Relaxed structures from a DFT study of randomly placed interstitial B atoms in Al (Fm-3m); 12.0 per 100 lattice sites

They can include metastable forms, forms that only their symmetry keeps from distorting, and reference structures, such as a clean host or a free molecule. Many lattices were held, and may come from another functional. Learned potentials proposed many of the starting structures, and made any amorphous part.

A periodic cell (208 Al atoms), relaxed in PBEsol with the lattice free:
208
Lattice="4.0115 -10.0438 10.0325 4.0139 -8.0353 -12.0403 14.079 6.0419 -0.0001" pbc="T T T"
Al 6.024 -8.034 -10.033
Al 8.037 -6.022 -10.033
Al 12.057 -6.018 -10.033
Al 10.049 -4.01 -10.033
Al 14.07 -4.007 -10.033
Al 18.091 -4.003 -10.034
Al 16.083 -1.996 -10.034
Al 6.023 -10.044 -8.027
Al 10.043 -10.039 -8.027
Al 4.014 -8.036 -8.027
Al 8.035 -8.032 -8.027
Al 12.055 -8.027 -8.026
Al 6.026 -6.024 -8.027
Al 10.047 -6.02 -8.026
Al 14.067 -6.016 -8.026
Al 18.089 -6.013 -8.027
Al 8.038 -4.012 -8.026
Al 12.059 -4.008 -8.026
Al 16.081 -4.005 -8.027
Al 14.072 -1.997 -8.027
Al 16.084 0.014 -8.027
Al 6.021 -12.053 -6.02
Al 10.042 -12.049 -6.02
Al 8.033 -10.042 -6.02
Al 12.054 -10.037 -6.02
Al 6.024 -8.034 -6.02
Al 10.045 -8.029 -6.02
Al 14.066 -8.026 -6.02
Al 18.087 -8.022 -6.021
Al 4.016 -6.026 -6.02
Al 8.036 -6.022 -6.02
Al 12.057 -6.017 -6.02
Al 16.079 -6.014 -6.02
Al 2.007 -4.018 -6.02
Al 6.028 -4.014 -6.02
Al 10.049 -4.009 -6.02
Al 14.07 -4.006 -6.02
Al 18.091 -4.003 -6.02
Al 8.04 -2.002 -6.021
Al 12.061 -1.998 -6.021
Al 16.083 -1.995 -6.02
Al 14.074 0.013 -6.02
Al 10.04 -14.059 -4.014
Al 8.031 -12.051 -4.014
Al 12.052 -12.047 -4.014
Al 16.073 -12.044 -4.014
Al 6.022 -10.044 -4.013
Al 10.043 -10.04 -4.014
Al 14.064 -10.036 -4.014
Al 18.086 -10.032 -4.014
Al 4.014 -8.035 -4.014
Al 8.034 -8.032 -4.014
Al 12.055 -8.027 -4.014
Al 16.077 -8.024 -4.014
Al 20.098 -8.021 -4.014
Al 6.026 -6.024 -4.014
Al 10.047 -6.019 -4.014
Al 14.068 -6.016 -4.014
Al 18.089 -6.013 -4.014
Al 4.017 -4.016 -4.014
Al 8.038 -4.012 -4.014
Al 12.059 -4.007 -4.014
Al 16.081 -4.005 -4.013
Al 6.03 -2.004 -4.014
Al 10.051 -2 -4.014
Al 14.072 -1.996 -4.014
Al 8.042 0.008 -4.014
Al 12.063 0.011 -4.014
Al 16.084 0.015 -4.014
Al 14.075 2.022 -4.014
Al 10.038 -16.068 -2.007
Al 8.03 -14.061 -2.007
Al 12.05 -14.057 -2.008
Al 16.071 -14.053 -2.007
Al 6.021 -12.053 -2.007
Al 10.042 -12.049 -2.007
Al 14.062 -12.045 -2.007
Al 18.083 -12.041 -2.008
Al 8.032 -10.041 -2.007
Al 12.054 -10.037 -2.007
Al 16.075 -10.034 -2.008
Al 20.096 -10.03 -2.008
Al 6.024 -8.033 -2.007
Al 10.045 -8.029 -2.007
Al 14.066 -8.025 -2.008
Al 18.087 -8.023 -2.008
Al 4.015 -6.025 -2.007
Al 8.036 -6.021 -2.007
Al 12.057 -6.017 -2.008
Al 16.079 -6.014 -2.008
Al 2.006 -4.017 -2.007
Al 6.028 -4.013 -2.008
Al 10.048 -4.009 -2.007
Al 14.07 -4.006 -2.007
Al 18.091 -4.003 -2.007
Al 4.02 -2.006 -2.007
Al 8.04 -2.001 -2.007
Al 12.061 -1.998 -2.007
Al 16.082 -1.995 -2.007
Al 6.032 0.006 -2.007
Al 10.052 0.01 -2.007
Al 14.073 0.013 -2.007
Al 12.065 2.021 -2.007
Al 14.077 4.032 -2.007
Al 8.027 -16.07 -0.001
Al 10.04 -14.058 -0.001
Al 8.031 -12.05 -0.001
Al 12.052 -12.047 -0.001
Al 16.073 -12.043 -0.001
Al 6.022 -10.042 0
Al 10.043 -10.039 -0.001
Al 14.064 -10.035 -0.001
Al 18.085 -10.032 -0.001
Al 4.013 -8.034 0
Al 8.034 -8.031 -0.001
Al 12.055 -8.027 -0.001
Al 16.077 -8.024 -0.002
Al 20.098 -8.02 -0.001
Al 6.026 -6.023 -0.001
Al 10.046 -6.019 -0.001
Al 14.068 -6.016 -0.001
Al 18.089 -6.012 -0.001
Al 4.017 -4.015 -0.001
Al 8.038 -4.011 -0.001
Al 12.059 -4.008 -0.001
Al 16.08 -4.004 -0.001
Al 2.009 -2.008 0
Al 6.03 -2.004 -0.001
Al 10.05 -2 0
Al 14.071 -1.997 0
Al 0 0 0
Al 4.021 0.003 0
Al 8.042 0.008 0
Al 12.062 0.011 0
Al 16.083 0.015 0
Al 6.033 2.015 0
Al 10.054 2.019 0
Al 14.075 2.023 0
Al 12.067 4.03 0
Al 8.029 -14.06 2.006
Al 6.02 -12.052 2.006
Al 10.041 -12.048 2.006
Al 14.062 -12.044 2.005
Al 8.032 -10.04 2.006
Al 12.053 -10.036 2.005
Al 16.075 -10.033 2.005
Al 6.024 -8.033 2.006
Al 10.045 -8.028 2.005
Al 14.066 -8.025 2.005
Al 18.087 -8.022 2.005
Al 4.015 -6.025 2.006
Al 8.036 -6.021 2.006
Al 12.057 -6.017 2.005
Al 16.078 -6.014 2.006
Al 2.007 -4.017 2.006
Al 6.028 -4.013 2.006
Al 10.048 -4.009 2.006
Al 14.07 -4.006 2.006
Al 18.09 -4.002 2.006
Al 4.019 -2.006 2.007
Al 8.04 -2.002 2.007
Al 12.061 -1.998 2.007
Al 16.081 -1.994 2.006
Al 6.031 0.006 2.007
Al 10.052 0.01 2.007
Al 14.073 0.013 2.007
Al 12.064 2.021 2.007
Al 8.03 -12.05 4.012
Al 6.022 -10.042 4.012
Al 10.043 -10.038 4.012
Al 14.064 -10.034 4.012
Al 4.013 -8.034 4.012
Al 8.035 -8.031 4.012
Al 12.055 -8.027 4.011
Al 16.076 -8.023 4.012
Al 6.026 -6.023 4.012
Al 10.047 -6.019 4.012
Al 14.068 -6.016 4.012
Al 18.088 -6.012 4.013
Al 4.017 -4.016 4.013
Al 8.038 -4.011 4.013
Al 12.059 -4.008 4.013
Al 16.08 -4.004 4.012
Al 10.05 -2 4.013
Al 14.071 -1.996 4.013
Al 12.062 0.012 4.014
Al 16.084 0.015 4.013
Al 6.02 -12.052 6.019
Al 8.032 -10.04 6.019
Al 6.024 -8.033 6.019
Al 10.045 -8.029 6.018
Al 14.066 -8.025 6.019
Al 4.016 -6.025 6.019
Al 8.037 -6.022 6.019
Al 12.057 -6.017 6.019
Al 16.078 -6.013 6.019
Al 10.048 -4.01 6.019
Al 14.069 -4.006 6.019
Al 18.091 -4.002 6.019
Al 12.061 -1.999 6.02
Al 16.082 -1.994 6.019
Al 6.023 -10.043 8.026
Al 4.014 -8.035 8.026
Al 8.035 -8.031 8.026
Al 12.055 -8.027 8.026
Al 10.047 -6.02 8.026
Al 14.068 -6.015 8.026
Al 16.08 -4.004 8.026
